Relaxed surfaces of Hf4ZnN2 (Cmcm)

Miller indices refer to the conventional cell with roughly a = 3.3 Å, b = 11.1 Å, c = 11.5 Å. A slab's termination, or an adsorbate's site, needn't be the most stable one. Unless it was free, the lattice is the bulk crystal's, which may come from another functional.

A (130) slab with OH added as an adsorbate (HHf32N16OZn8), relaxed in r2SCAN with the first 28 atoms held:
58
Lattice="7.4184 0 0 0 11.4125 0 0 0 24.0084" pbc="T T F"
Zn 7.257 8.559 6.006
Hf 2.491 8.559 6.534
Hf 5.194 6.911 6.668
Hf 5.194 10.208 6.668
N 3.042 6.42 6.842
N 3.042 10.699 6.842
N 5.993 0.712 7.22
N 5.993 4.994 7.22
Hf 0.796 5.768 7.26
Hf 0.796 11.351 7.26
Hf 3.845 1.211 7.625
Zn 1.659 2.853 7.606
Hf 6.431 2.853 7.63
Hf 3.845 4.495 7.625
Zn 5.118 8.559 8.75
Hf 0.35 8.559 8.759
Hf 2.983 6.932 9.065
Hf 2.983 10.187 9.065
N 0.785 6.4 9.316
N 0.785 10.719 9.316
Hf 6.01 5.71 9.54
Hf 6.01 11.409 9.54
N 3.816 0.715 9.781
N 3.816 4.991 9.781
Hf 1.657 1.25 10.047
Hf 1.657 4.456 10.047
Hf 4.321 2.853 10.158
Zn 6.927 2.853 10.245
Zn 2.888 8.559 11.27
Hf 5.491 8.559 11.354
Hf 0.741 6.957 11.463
Hf 0.741 10.161 11.463
N 6 6.422 11.731
N 6 10.697 11.731
Hf 3.808 0.008 11.972
Hf 3.808 5.698 11.973
N 1.609 0.691 12.187
N 1.609 5.015 12.187
Hf 6.829 1.23 12.439
Hf 6.829 4.476 12.439
Hf 2.048 2.853 12.714
Zn 4.691 2.853 12.766
Hf 5.974 6.916 13.884
Zn 0.742 8.56 13.909
Hf 3.39 8.559 13.892
Hf 5.974 10.203 13.884
Hf 1.615 0.087 14.252
Hf 1.615 5.619 14.252
N 3.828 6.405 14.297
N 3.828 10.714 14.296
N 6.794 0.703 14.643
N 6.795 5.004 14.643
Hf 4.624 1.216 14.865
Hf 4.626 4.491 14.865
Hf 7.344 2.853 14.976
Zn 2.509 2.853 15.396
O 5.584 2.852 16.24
H 5.359 2.85 17.172

A (130) slab with OH added as an adsorbate (HHf32N16OZn8), relaxed in r2SCAN with the first 28 atoms held:
58
Lattice="7.4184 0 0 0 11.4125 0 0 0 24.0084" pbc="T T F"
Zn 7.257 8.559 6.006
Hf 2.491 8.559 6.534
Hf 5.194 6.911 6.668
Hf 5.194 10.208 6.668
N 3.042 6.42 6.842
N 3.042 10.699 6.842
N 5.993 0.712 7.22
N 5.993 4.994 7.22
Hf 0.796 5.768 7.26
Hf 0.796 11.351 7.26
Hf 3.845 1.211 7.625
Zn 1.659 2.853 7.606
Hf 6.431 2.853 7.63
Hf 3.845 4.495 7.625
Zn 5.118 8.559 8.75
Hf 0.35 8.559 8.759
Hf 2.983 6.932 9.065
Hf 2.983 10.187 9.065
N 0.785 6.4 9.316
N 0.785 10.719 9.316
Hf 6.01 5.71 9.54
Hf 6.01 11.409 9.54
N 3.816 0.715 9.781
N 3.816 4.991 9.781
Hf 1.657 1.25 10.047
Hf 1.657 4.456 10.047
Hf 4.321 2.853 10.158
Zn 6.927 2.853 10.245
Zn 2.879 8.559 11.285
Hf 5.488 8.559 11.397
Hf 0.734 6.944 11.455
Hf 0.734 10.174 11.454
N 6.01 6.414 11.755
N 6.01 10.704 11.755
Hf 3.821 0.004 11.963
Hf 3.821 5.702 11.964
N 1.623 0.694 12.191
N 1.623 5.012 12.191
Hf 6.837 1.243 12.436
Hf 6.837 4.463 12.436
Zn 4.699 2.853 12.746
Hf 2.049 2.853 12.752
Zn 0.792 8.559 13.805
Hf 5.994 6.916 13.932
Hf 3.43 8.56 13.885
Hf 5.994 10.202 13.931
Hf 1.616 0.053 14.235
Hf 1.616 5.653 14.235
N 3.789 6.366 14.246
N 3.789 10.752 14.246
N 6.773 0.715 14.661
N 6.773 4.991 14.661
Hf 4.625 1.22 14.827
Hf 4.625 4.486 14.827
Hf 7.332 2.853 14.976
O 5.245 8.559 15.26
Zn 2.557 2.853 15.505
H 5.243 8.559 16.222
